Relaxed surfaces of FeGa3 (P42/mnm)

Miller indices refer to the conventional cell with roughly a = 6.3 Å, c = 6.6 Å. A slab's termination, or an adsorbate's site, needn't be the most stable one. Unless it was free, the lattice is the bulk crystal's, which may come from another functional.

A (101) slab (24 Fe and 72 Ga atoms), relaxed in r2SCAN+rVV10:
96
Lattice="6.168 0 0 0 17.8708 0 0 0 27.5283" pbc="T T F"
Ga 2.942 2.505 7.274
Ga 0.202 7.039 7.268
Ga 0.103 15.803 7.366
Ga 1.033 4.187 7.522
Ga 2.143 8.755 7.452
Ga 2.123 17.494 7.617
Fe 3.972 0.822 8.614
Fe 5.343 5.302 8.565
Fe 4 9.714 8.613
Ga 5.165 11.75 8.608
Ga 5.252 2.85 8.792
Ga 4.062 7.305 8.753
Fe 5.405 14.141 8.904
Ga 4.079 16.231 8.979
Ga 3.15 4.683 9.145
Ga 3.062 13.544 9.068
Ga 0.005 0.25 9.177
Ga 0.002 9.124 9.186
Ga 2.145 10.996 9.39
Ga 2.136 1.93 9.797
Ga 1.021 6.396 9.75
Fe 0.837 13.02 9.917
Ga 1.077 15.392 9.866
Fe 1.008 3.969 10.008
Fe 2.133 8.476 9.964
Fe 2.138 17.38 10.091
Ga 5.206 5.061 10.991
Ga 4.047 9.62 10.993
Ga 4.109 0.623 11.051
Ga 5.115 14.026 11.192
Ga 3.156 7 11.444
Ga 0.058 11.415 11.429
Ga 6.147 2.526 11.511
Ga 3.137 15.998 11.651
Ga 0.947 8.886 11.938
Ga 2.185 4.412 11.973
Ga 2.113 13.363 12.017
Ga 0.941 17.834 12.049
Fe 4.071 5.548 13.021
Fe 5.197 10.043 13.03
Fe 5.218 1.078 13.09
Fe 4.037 14.481 13.15
Ga 5.2 7.594 13.343
Ga 4.058 3.11 13.422
Ga 4.044 12.048 13.434
Ga 5.225 16.517 13.501
Ga 0.018 4.876 13.715
Ga 3.073 9.359 13.661
Ga 3.102 0.432 13.813
Ga 6.157 13.819 13.867
Ga 2.141 6.661 14.027
Ga 0.974 2.198 14.107
Ga 0.96 11.13 14.094
Ga 2.116 15.585 14.186
Fe 2.134 4.23 14.438
Fe 0.953 8.697 14.379
Fe 2.113 13.136 14.498
Fe 0.987 17.63 14.507
Ga 4.025 5.345 15.479
Ga 5.197 9.816 15.511
Ga 5.269 0.895 15.555
Ga 4.031 14.293 15.59
Ga 0.053 7.181 15.877
Ga 3.063 2.782 16.018
Ga 3.142 11.763 16.099
Ga 0.072 16.179 16.084
Ga 2.031 9.152 16.336
Ga 2.122 0.247 16.537
Ga 1.025 4.685 16.477
Ga 0.963 13.559 16.536
Fe 5.222 5.798 17.437
Fe 4.092 1.339 17.52
Fe 3.921 10.158 17.611
Fe 5.217 14.702 17.565
Ga 5.22 3.378 17.731
Ga 4.161 7.787 17.662
Ga 4.105 16.782 17.778
Ga 5.229 12.183 18.138
Ga 3.086 14.054 18.342
Ga 0.066 0.625 18.383
Ga 3.089 5.058 18.351
Ga 0.995 6.947 18.549
Ga 6.146 9.635 18.46
Fe 2.321 9.037 18.624
Ga 2.168 2.457 18.736
Ga 0.978 15.873 18.775
Fe 0.888 4.486 18.915
Ga 2.081 11.428 18.921
Fe 0.916 13.465 18.915
Fe 2.259 0.005 18.964
Ga 5.207 5.684 19.911
Ga 4.117 1.121 20.007
Ga 5.227 14.423 20.076
Ga 3.187 7.375 20.162
Ga 6.026 2.802 20.254
Ga 3.286 16.14 20.26

A (111) slab (40 Fe and 120 Ga atoms), relaxed in r2SCAN+rVV10 with the first 56 atoms held:
160
Lattice="8.7228 0 0 0 15.5973 0 0 0 32.218" pbc="T T F"
Ga 0 3.575 12.76
Ga 4.361 11.373 12.76
Fe 0 1.246 13.168
Fe 4.361 9.045 13.168
Ga 3.007 7.012 13.446
Ga 5.716 7.012 13.446
Ga 1.354 14.81 13.446
Ga 7.369 14.81 13.446
Ga 4.361 2.65 14.131
Ga 0 10.449 14.131
Ga 2.181 4.381 14.301
Ga 6.542 4.381 14.301
Ga 2.181 12.179 14.301
Ga 6.542 12.179 14.301
Ga 0 6.111 14.472
Ga 4.361 13.91 14.472
Ga 1.354 1.749 15.157
Ga 7.369 1.749 15.157
Ga 3.007 9.548 15.157
Ga 5.716 9.548 15.157
Fe 4.361 7.515 15.435
Fe 0 15.314 15.435
Ga 4.361 5.187 15.842
Ga 0 12.985 15.842
Fe 2.994 3.161 16.109
Fe 5.729 3.161 16.109
Ga 2.181 7.06 16.109
Ga 6.542 7.06 16.109
Fe 1.367 10.96 16.109
Fe 7.355 10.96 16.109
Ga 2.181 14.859 16.109
Ga 6.542 14.859 16.109
Ga 4.361 1.135 16.376
Ga 0 8.934 16.376
Fe 0 6.606 16.783
Fe 4.361 14.404 16.783
Ga 1.354 4.573 17.061
Ga 7.369 4.573 17.061
Ga 3.007 12.371 17.061
Ga 5.716 12.371 17.061
Ga 0 0.211 17.746
Ga 4.361 8.01 17.746
Ga 2.181 1.941 17.917
Ga 6.542 1.941 17.917
Ga 2.181 9.74 17.917
Ga 6.542 9.74 17.917
Ga 4.361 3.672 18.087
Ga 0 11.471 18.087
Ga 1.354 7.109 18.772
Ga 7.369 7.109 18.772
Ga 3.007 14.908 18.772
Ga 5.716 14.908 18.772
Fe 0 5.076 19.05
Fe 4.361 12.875 19.05
Ga 0 2.747 19.458
Ga 4.361 10.546 19.458
Ga 2.216 1.393 7.206
Ga 6.507 1.393 7.206
Ga 4.361 2.596 7.302
Ga 0 9.567 7.541
Ga 1.395 6.807 8.063
Ga 7.328 6.807 8.063
Ga 2.917 14.351 8.069
Ga 5.805 14.351 8.069
Fe 0 4.846 8.218
Fe 4.361 12.516 8.212
Ga 4.361 10.122 8.321
Ga 0 2.357 8.401
Ga 2.178 4.117 8.562
Ga 6.545 4.117 8.562
Ga 2.142 11.77 8.551
Ga 6.581 11.77 8.551
Fe 1.235 0.178 8.928
Fe 7.488 0.178 8.928
Ga 4.361 5.893 8.859
Ga 0 13.675 8.872
Fe 3.242 8.013 9.001
Fe 5.481 8.013 9.001
Fe 4.361 3.624 9.424
Fe 0 11.304 9.384
Ga 2.959 1.613 9.854
Ga 5.764 1.613 9.854
Ga 1.455 9.378 9.851
Ga 7.268 9.378 9.851
Ga 0 5.117 10.493
Ga 4.361 12.856 10.487
Ga 2.271 6.772 10.71
Ga 6.451 6.772 10.71
Ga 2.09 14.529 10.695
Ga 6.633 14.529 10.695
Ga 0 0.841 10.887
Ga 4.361 8.659 10.945
Ga 2.992 4.165 11.417
Ga 5.731 4.165 11.417
Ga 1.364 11.943 11.401
Ga 7.359 11.943 11.401
Fe 4.361 2.136 11.776
Fe 0 9.931 11.788
Ga 0 7.597 12.18
Ga 4.361 15.385 12.167
Ga 2.2 1.711 12.52
Ga 6.523 1.711 12.52
Fe 1.383 5.583 12.484
Fe 7.339 5.583 12.484
Ga 2.156 9.51 12.534
Ga 6.567 9.51 12.534
Fe 2.979 13.376 12.479
Fe 5.744 13.376 12.479
Fe 1.382 0.745 19.739
Fe 7.34 0.745 19.739
Ga 2.206 4.611 19.684
Ga 6.517 4.611 19.684
Fe 2.978 8.538 19.734
Fe 5.745 8.538 19.734
Ga 2.161 12.41 19.699
Ga 6.562 12.41 19.699
Ga 4.361 6.523 20.038
Ga 0 14.333 20.051
Fe 4.361 4.189 20.43
Fe 0 11.984 20.442
Ga 2.998 2.178 20.817
Ga 5.725 2.178 20.817
Ga 1.369 9.956 20.801
Ga 7.353 9.956 20.801
Ga 0 5.462 21.273
Ga 4.361 13.279 21.331
Ga 2.09 7.349 21.508
Ga 6.633 7.349 21.508
Ga 2.271 15.189 21.523
Ga 6.452 15.189 21.523
Ga 0 1.265 21.731
Ga 4.361 9.003 21.725
Ga 2.906 4.743 22.367
Ga 5.817 4.743 22.367
Ga 1.402 12.508 22.364
Ga 7.321 12.508 22.364
Fe 4.361 2.816 22.834
Fe 0 10.497 22.794
Fe 1.119 6.107 23.217
Fe 7.604 6.107 23.217
Ga 4.361 0.446 23.346
Fe 3.126 13.943 23.29
Fe 5.597 13.943 23.29
Ga 0 8.228 23.359
Ga 2.22 2.351 23.667
Ga 6.503 2.351 23.667
Ga 2.183 10.003 23.656
Ga 6.539 10.003 23.656
Ga 4.361 11.764 23.817
Ga 0 3.998 23.897
Fe 0 1.604 24.006
Fe 4.361 9.275 24
Ga 1.444 15.367 24.149
Ga 7.279 15.367 24.149
Ga 2.966 7.314 24.155
Ga 5.756 7.314 24.155
Ga 4.361 4.554 24.677
Ga 0 11.524 24.916
Ga 2.146 12.727 25.012
Ga 6.577 12.727 25.012

A (100) slab (16 Fe and 48 Ga atoms), relaxed in r2SCAN+rVV10:
64
Lattice="8.9354 0 0 0.42 8.9255 0 0 0 26.476" pbc="T T F"
Ga 2.492 0.459 6.395
Ga 0.105 0.234 7.042
Ga 6.197 0.513 8.046
Ga 8.605 2.825 8.018
Fe 3.928 0.485 8.091
Ga 2.106 4.96 8.069
Fe 8.719 5.085 8.113
Ga 4.405 7.081 8.109
Ga 4.127 2.741 8.688
Ga 6.473 4.932 8.819
Ga 8.938 7.211 9.046
Fe 8.262 0.743 9.14
Ga 1.831 0.372 9.198
Fe 4.101 5.089 9.354
Ga 4.501 0.026 10.207
Ga 6.812 2.312 10.165
Ga 0.229 4.482 10.197
Ga 2.546 6.675 10.229
Fe 5.308 3.846 11.029
Ga 0.455 1.75 11.1
Ga 2.881 3.991 11.101
Ga 5.257 6.275 11.12
Fe 1.109 8.254 11.133
Ga 7.626 8.553 11.07
Ga 4.942 1.798 12.255
Fe 0.864 3.754 12.291
Ga 7.36 4.123 12.259
Ga 0.659 6.232 12.293
Fe 5.603 8.267 12.293
Ga 3.139 8.592 12.298
Ga 2.368 2.259 13.23
Ga 4.696 4.448 13.224
Ga 7.046 6.722 13.246
Ga 8.921 0.019 13.252
Ga 6.286 0.389 14.221
Fe 3.843 0.746 14.183
Ga 8.722 2.696 14.217
Ga 1.999 4.828 14.183
Fe 8.469 5.15 14.185
Ga 4.472 7.194 14.178
Fe 4.04 5.183 15.343
Ga 1.838 0.494 15.356
Fe 8.349 0.658 15.447
Ga 4.225 2.753 15.406
Ga 6.447 4.835 15.376
Ga 8.8 7.153 15.375
Ga 2.53 6.692 16.247
Ga 4.495 0.032 16.269
Ga 6.887 2.233 16.311
Ga 0.23 4.481 16.278
Fe 1.018 8.32 17.122
Fe 5.389 3.756 17.336
Ga 5.135 6.275 17.278
Ga 2.946 4.126 17.43
Ga 0.554 1.771 17.657
Ga 7.609 8.457 17.788
Ga 5.061 1.703 18.43
Fe 0.812 4.008 18.363
Ga 0.796 6.333 18.407
Fe 5.346 8.363 18.385
Ga 3.022 8.53 18.367
Ga 7.484 4 18.458
Ga 4.916 4.556 19.434
Ga 5.253 6.931 20.081

A (112) slab (16 Fe and 48 Ga atoms), relaxed in r2SCAN+rVV10 with the first 28 atoms held:
64
Lattice="8.7228 0 0 0 10.8575 0 0 0 24.1052" pbc="T T F"
Ga 4.361 7.773 10.09
Ga 0 2.447 10.229
Fe 4.361 10.105 10.481
Ga 3.007 1.257 10.896
Ga 5.716 1.257 10.896
Ga 2.181 4.022 10.965
Ga 6.542 4.022 10.965
Ga 1.354 6.788 11.035
Ga 7.369 6.788 11.035
Ga 2.181 9.451 10.965
Ga 6.542 9.451 10.965
Fe 0 8.798 11.45
Ga 4.361 5.597 11.702
Ga 0 0.272 11.841
Fe 1.367 2.27 12.264
Fe 7.355 2.27 12.264
Ga 0 4.269 12.687
Ga 4.361 9.801 12.826
Fe 0 6.601 13.078
Ga 1.354 8.61 13.493
Ga 7.369 8.61 13.493
Ga 2.181 0.519 13.562
Ga 6.542 0.519 13.562
Ga 3.007 3.284 13.632
Ga 5.716 3.284 13.632
Ga 2.181 5.947 13.562
Ga 6.542 5.947 13.562
Fe 4.361 5.294 14.047
Fe 1.083 9.338 7.231
Fe 7.64 9.338 7.231
Ga 0 0.621 7.41
Ga 4.361 6.298 7.718
Fe 0 2.894 7.956
Ga 2.256 2.102 8.096
Ga 6.467 2.102 8.096
Ga 2.107 7.452 8.139
Ga 6.616 7.452 8.139
Ga 1.38 4.689 8.399
Ga 7.343 4.689 8.399
Ga 2.939 10.344 8.412
Ga 5.784 10.344 8.412
Fe 4.361 1.404 8.886
Ga 4.361 3.783 9.095
Ga 0 9.088 9.229
Fe 2.981 5.785 9.652
Fe 5.742 5.785 9.652
Ga 0 2.065 14.287
Ga 4.361 7.62 14.289
Fe 2.981 9.601 14.887
Fe 5.742 9.601 14.887
Ga 4.361 0.74 15.482
Ga 0 6.217 15.535
Fe 4.361 3.168 15.681
Ga 2.997 5.159 16.087
Ga 5.725 5.159 16.087
Ga 2.066 7.723 16.117
Ga 6.656 7.723 16.117
Ga 1.408 10.74 16.142
Ga 7.315 10.74 16.142
Ga 2.284 2.476 16.508
Ga 6.439 2.476 16.508
Ga 0 3.966 16.541
Fe 0 1.684 16.584
Ga 4.361 8.836 16.758

A (312) slab (28 Fe and 84 Ga atoms), relaxed in r2SCAN+rVV10:
112
Lattice="10.8575 0 0 -3.1583 13.5646 0 0 0 25.5155" pbc="T T F"
Ga 6.991 7.997 7.069
Ga 8.496 1.643 7.258
Ga 7.994 12.282 7.311
Ga 8.692 5.64 7.389
Ga 0.053 1.177 7.558
Fe 6.275 5.782 7.57
Ga -0.641 10.779 7.609
Ga -1.309 8.24 7.675
Ga 4.993 1.469 7.885
Ga 4.408 7.747 7.95
Ga 1.363 8.353 7.994
Fe 7.96 9.961 7.962
Fe -0.06 6.394 8.125
Ga 3.116 12.449 8.297
Ga 2.512 1.542 8.394
Ga 0.092 4.109 8.383
Fe 1.506 10.818 8.424
Ga 5.514 10.174 8.613
Ga 6.747 3.508 8.721
Ga 4.461 5.233 8.845
Fe 3.243 9.653 8.949
Fe 7.043 1.008 8.997
Ga 5.8 13.056 9.066
Ga 1.845 6.017 9.326
Ga 0.465 12.723 9.386
Fe 7.404 11.31 9.535
Ga 7.038 6.309 9.578
Fe 0.546 2.27 9.739
Ga 9.044 2.153 9.99
Ga 7.802 8.861 10.032
Ga -2.44 13.403 10.047
Ga -1.009 6.476 10.204
Ga 2.552 3.4 10.461
Ga 1.008 10.097 10.464
Ga 5.076 1.362 10.579
Ga 3.432 7.96 10.611
Fe 2.755 0.95 10.764
Fe 3.504 5.517 10.929
Ga 3.736 10.866 10.875
Ga -1.638 10.95 10.957
Ga -0.031 4.052 11.224
Ga 5.317 4.073 11.189
Ga 7.285 0.088 11.332
Fe 7.046 2.564 11.26
Fe 7.87 7.061 11.534
Ga 8.087 4.634 11.669
Ga 6.358 11.373 11.659
Ga 5.518 6.744 11.809
Ga 0.672 1.545 12.091
Ga 1.49 6.127 12.23
Ga -0.992 8.194 12.306
Ga -0.086 12.78 12.273
Fe 0.005 10.307 12.53
Fe -0.812 5.764 12.615
Ga 3.331 2.04 12.758
Ga 8.76 2.04 12.758
Ga 1.752 8.822 12.758
Ga 7.181 8.822 12.758
Fe 4.316 11.88 12.9
Fe 3.499 7.337 12.985
Ga 3.59 4.864 13.242
Ga 4.496 9.45 13.21
Ga 2.013 11.517 13.286
Ga 5.99 2.534 13.424
Ga -2.015 10.9 13.707
Ga 6.274 13.01 13.847
Ga 8.004 6.271 13.856
Fe 6.492 10.582 13.982
Ga -0.623 3.991 14.183
Ga 1.346 0.006 14.327
Ga 6.694 0.027 14.291
Fe 10.473 1.515 14.256
Ga 5.142 6.694 14.558
Ga -0.232 6.778 14.641
Fe 0 12.127 14.587
Fe 3.907 3.13 14.751
Ga 1.586 2.717 14.936
Ga 0.072 9.684 14.904
Ga 4.11 0.679 15.055
Ga 2.496 7.546 15.051
Ga 4.513 11.168 15.311
Ga 8.475 1.926 15.525
Ga 5.944 4.24 15.468
Ga 6.559 8.783 15.483
Fe 6.117 1.809 15.776
Ga 7.324 11.334 15.938
Fe 6.957 6.334 15.98
Ga 3.039 4.921 16.129
Ga 1.659 11.627 16.189
Ga 8.561 4.588 16.449
Fe -0.381 3.071 16.519
Fe 0.261 7.991 16.566
Ga -0.957 12.41 16.671
Ga -0.085 0.572 16.795
Ga 8.847 7.469 16.902
Ga 4.15 2.537 17.122
Fe 1.998 6.826 17.092
Ga 3.412 13.534 17.132
Ga 0.388 5.194 17.219
Fe 3.564 11.25 17.39
Ga 2.141 9.291 17.521
Ga 1.67 2.61 17.631
Fe 6.402 7.683 17.553
Ga -0.904 9.897 17.566
Ga 4.813 9.403 17.84
Ga 4.145 6.865 17.906
Fe 8.086 11.862 17.945
Ga 6.609 2.902 17.958
Ga 5.669 12.004 18.127
Ga 6.367 5.361 18.205
Ga 9.023 2.436 18.258
Ga 7.371 9.647 18.446

A (103) slab (24 Fe and 72 Ga atoms), relaxed in r2SCAN+rVV10:
96
Lattice="6.168 0 0 0 19.6008 0 0 0 26.3465" pbc="T T F"
Ga 3.585 1.003 6.996
Ga 0.939 15.447 7.345
Ga 2.145 5.391 7.615
Ga 3.567 3.429 7.771
Ga 0.001 17.885 7.828
Ga 3.022 7.925 7.947
Fe 5.304 8.464 8.016
Ga 5.678 13.618 8.032
Fe 3.897 18.502 7.958
Fe 2.251 17.06 8.385
Fe 0.834 7.13 8.467
Ga 2.035 12.574 8.501
Ga 1.041 2.766 8.581
Ga 5.842 5.066 8.728
Ga 3.238 14.928 8.73
Ga 4.079 10.479 8.799
Ga 5.265 0.671 9
Ga 1 9.469 9.069
Ga 2.038 19.291 9.199
Fe 4.123 12.895 9.624
Fe 5.125 3.048 9.733
Ga 4.116 17.318 9.925
Ga 5.149 7.415 10.008
Ga 0.01 11.84 10.007
Ga 3.046 2.13 10.162
Ga 0.996 16.321 10.332
Ga 2.037 6.459 10.43
Fe 2.168 11.04 10.37
Fe 0.913 1.25 10.493
Ga 4.006 4.691 11.036
Ga 5.235 14.512 10.982
Ga 3.068 8.99 11.062
Ga 2.186 13.38 11.187
Ga 0.022 18.821 11.181
Ga 0.854 3.599 11.271
Ga 4.079 11.529 11.762
Ga 5.159 1.738 11.879
Fe 3.987 6.984 11.919
Fe 5.241 16.812 11.861
Ga 3.109 15.885 12.128
Ga 6.115 6.059 12.259
Ga 0.934 10.502 12.344
Ga 2.13 0.711 12.447
Fe 0.991 14.992 12.443
Fe 2.077 5.175 12.545
Ga 5.153 8.676 13.062
Ga 6.163 13 13.12
Ga 4.084 18.49 13.068
Ga 3.079 3.198 13.226
Ga 2.069 7.521 13.284
Ga 1 17.309 13.278
Fe 5.161 11.023 13.801
Fe 4.075 1.206 13.904
Ga 5.214 15.487 13.9
Ga 4.018 5.695 14.002
Ga 3.031 10.139 14.087
Ga 0.025 0.312 14.219
Fe 0.903 9.213 14.427
Ga 2.075 14.46 14.468
Fe 2.157 18.987 14.486
Ga 0.995 4.669 14.585
Ga 3.938 12.599 15.076
Ga 5.27 2.817 15.159
Ga 3.106 16.977 15.165
Ga 6.152 7.207 15.285
Ga 0.922 11.507 15.311
Ga 2.151 1.686 15.365
Ga 5.121 9.739 15.917
Fe 3.997 14.947 15.853
Fe 5.252 5.158 15.976
Ga 4.08 19.477 16.015
Ga 6.13 14.068 16.185
Ga 3.094 4.357 16.34
Ga 2.065 8.783 16.339
Ga 1.032 18.481 16.421
Fe 2.041 13.15 16.614
Fe 1.039 3.303 16.723
Ga 5.122 16.507 17.147
Ga 4.084 6.728 17.277
Ga 2.181 15.527 17.346
Ga 0.995 5.718 17.548
Ga 0.154 1.27 17.616
Ga 2.758 11.131 17.618
Ga 5.119 3.624 17.845
Ga 4.125 13.432 17.766
Fe 3.918 9.068 17.88
Fe 5.335 18.739 17.962
Ga 2.594 2.579 18.315
Fe 2.22 7.734 18.331
Ga 6.106 8.273 18.399
Fe 0.813 17.297 18.389
Ga 3.085 17.913 18.518
Ga 0.483 12.768 18.575
Ga 5.229 10.807 18.731
Ga 4.023 0.751 19.002
Ga 0.501 15.194 19.35

A (311) slab (24 Fe and 72 Ga atoms), relaxed in r2SCAN+rVV10 with the first 38 atoms held:
96
Lattice="8.9354 0 0 3.8376 14.7407 0 0 0 26.0405" pbc="T T F"
Ga 2.7 4.602 10.937
Ga 4.704 7.226 11.015
Ga 2.339 1.845 11.153
Ga 8.725 9.215 11.153
Ga 3.812 11.204 11.291
Ga 5.816 13.828 11.369
Fe 12.316 13.519 11.501
Ga 4.914 2.684 11.821
Fe 9.603 5.393 11.849
Ga 7.168 5.091 11.999
Ga 2.129 7.188 12.087
Ga 8.515 14.559 12.087
Ga 6.026 9.286 12.175
Fe 3.59 8.984 12.324
Ga 8.279 11.693 12.353
Fe 0.877 0.858 12.672
Ga 7.378 0.549 12.804
Ga 9.381 3.173 12.882
Ga 4.468 5.162 13.02
Ga 10.854 12.532 13.02
Ga 8.489 7.151 13.158
Ga 10.493 9.775 13.236
Fe 8.058 9.465 13.368
Fe 5.345 1.339 13.717
Ga 4.494 13.371 13.688
Ga 2.91 1.038 13.866
Ga 6.807 3.135 13.954
Ga 1.768 5.232 14.042
Ga 4.258 10.505 13.954
Fe 8.268 4.931 14.191
Ga 4.022 7.64 14.22
Fe 9.393 11.545 14.539
Ga 6.958 11.236 14.672
Ga 8.961 13.86 14.75
Ga 9.145 1.108 14.888
Ga 6.597 8.479 14.888
Ga 4.232 3.097 15.026
Ga 6.236 5.722 15.104
Fe 4.235 12.806 7.162
Ga 10.79 13.03 7.279
Ga 0.152 0.396 7.395
Ga 11.109 9.983 7.595
Ga 6.566 13.189 7.639
Ga 4.733 10.771 8.083
Ga 6.458 0.812 8.159
Ga 4.637 7.501 8.437
Ga 1.687 2.649 8.52
Fe 8.811 13.555 8.507
Fe 8.311 2.236 8.597
Ga 4.111 5.011 8.58
Ga 8.913 11.223 8.797
Ga 7.152 8.739 8.914
Ga 3.943 0.795 9.006
Fe 9.465 9.012 9.008
Ga 3.939 13.154 9.33
Ga 6.17 3.134 9.383
Ga 6.782 5.856 9.382
Fe 3.709 2.947 9.633
Ga 9.382 6.818 9.88
Fe 5.039 9.403 9.92
Ga 8.823 4.025 10.022
Ga 2.583 9.1 10.099
Ga 6.434 11.272 10.282
Ga 10.322 13.414 10.334
Fe 7.884 13.096 10.356
Ga 8.687 1.004 10.475
Fe 5.134 4.912 10.846
Fe 3.789 5.426 15.216
Ga 9.196 9.305 15.554
Ga 11.345 11.735 15.714
Fe 4.866 11.977 15.688
Ga 6.344 13.793 15.836
Ga 9.042 6.264 16.011
Fe 4.013 0.867 16.133
Ga 6.423 1.206 16.121
Ga 8.518 3.567 16.061
Ga 2.628 7.156 16.472
Fe 5.203 7.4 16.494
Ga 8.744 11.819 16.708
Ga 2.27 4.37 16.837
Ga 4.921 9.692 16.766
Fe 8.578 1.489 17.017
Ga 1.94 1.515 17.095
Ga 4.936 5.171 17.402
Fe 9.577 8.059 17.427
Ga 3.695 13.959 17.361
Ga 7.29 7.682 17.501
Fe 3.84 11.606 17.55
Ga 4.362 2.759 17.617
Ga 11.34 9.596 18.033
Ga 8.264 14.235 17.981
Ga 6.112 11.884 18.35
Ga 4.181 7.737 18.646
Ga 8.685 9.849 18.653
Ga 10.752 12.204 18.72
Fe 8.392 12.127 18.872
